Relaxed crystal structures

NaLiZnS2 (P3m1), relaxed in r2SCAN:
{"group": "P3m1", "cell": {"a": 3.944, "c": 6.752}, "sites": [["Na", "1a", 0, 0, 0], ["S", "1b", "1/3", "2/3", 0.2466], ["S", "1c", "2/3", "1/3", 0.71], ["Zn", "1b", "1/3", "2/3", 0.5882], ["Li", "1c", "2/3", "1/3", 0.3313]]}

Li2ZnS2 (P3m1), relaxed in r2SCAN:
{"group": "P3m1", "cell": {"a": 3.881, "c": 6.333}, "sites": [["Li", "1a", 0, 0, 0], ["S", "1b", "1/3", "2/3", 0.1926], ["S", "1c", "2/3", "1/3", 0.6905], ["Zn", "1b", "1/3", "2/3", 0.5648], ["Li", "1c", "2/3", "1/3", 0.2938]]}

Li2ZnS2 (R3m), relaxed in r2SCAN:
{"group": "R3m", "cell": {"a": 3.907, "c": 19.844}, "sites": [["Li", "3a", 0, 0, 0], ["S", "3a", 0, 0, 0.3872], ["Zn", "3a", 0, 0, 0.5087], ["Li", "3a", 0, 0, 0.7546], ["S", "3a", 0, 0, 0.8777]]}

Li2ZnS2 (Fdd2), relaxed in r2SCAN:
{"group": "Fdd2", "cell": {"a": 8.198, "b": 7.924, "c": 10.812}, "sites": [["Zn", "8a", 0, 0, 0], ["Li", "8a", 0, 0, 0.5299], ["Li", "8a", 0, 0, 0.2643], ["S", "16b", 0.2322, 0.0009, 0.1339]]}

Li4ZnS3 (Imm2), relaxed in r2SCAN:
{"group": "Imm2", "cell": {"a": 3.927, "b": 11.928, "c": 5.794}, "sites": [["Zn", "2a", 0, 0, 0], ["Li", "4d", 0, 0.3539, 0.0273], ["Li", "4d", 0, 0.3233, 0.5235], ["S", "2b", 0, 0.5, 0.7311], ["S", "4d", 0, 0.1685, 0.7867]]}

Li3ZnGaS4 (Pc), relaxed in r2SCAN:
{"group": "Pc", "cell": {"a": 6.205, "b": 6.765, "c": 9.956, "beta": 128.5}, "sites": [["Li", "2a", 0.04, 0.132, 0], ["Li", "2a", 0.2777, 0.3085, 0.7711], ["Li", "2a", 0.8598, 0.4876, 0.0049], ["Zn", "2a", 0.7384, 0.3034, 0.2332], ["Ga", "2a", 0.4992, 0.1857, 0.5003], ["S", "2a", 0.1323, 0.1986, 0.4979], ["S", "2a", 0.3898, 0.3403, 0.2599], ["S", "2a", 0.6436, 0.1309, 0.0059], ["S", "2a", 0.8578, 0.3556, 0.7362]]}

Li3ZnInS4 (Pc), relaxed in r2SCAN:
{"group": "Pc", "cell": {"a": 6.338, "b": 6.96, "c": 10.106, "beta": 128.72}, "sites": [["Li", "2a", 0.04, 0.1381, 0], ["Li", "2a", 0.2833, 0.3162, 0.7716], ["Li", "2a", 0.8705, 0.4849, 0.0086], ["Zn", "2a", 0.7427, 0.3122, 0.2348], ["In", "2a", 0.5006, 0.1783, 0.5011], ["S", "2a", 0.1099, 0.1908, 0.4976], ["S", "2a", 0.3867, 0.3464, 0.2475], ["S", "2a", 0.6553, 0.154, 0.0077], ["S", "2a", 0.8812, 0.362, 0.7496]]}

Li3ZnInS4 (Pmn21), relaxed in r2SCAN:
{"group": "Pmn2_1", "cell": {"a": 7.729, "b": 6.918, "c": 6.446}, "sites": [["Li", "4b", 0.2677, 0.3134, 0.025], ["Li", "2a", 0, 0.5087, 0.8615], ["Zn", "2a", 0, 0.8592, 0.0449], ["In", "2a", 0, 0.1658, 0.5178], ["S", "4b", 0.2406, 0.6567, 0.1467], ["S", "2a", 0, 0.8404, 0.68], ["S", "2a", 0, 0.1742, 0.1371]]}
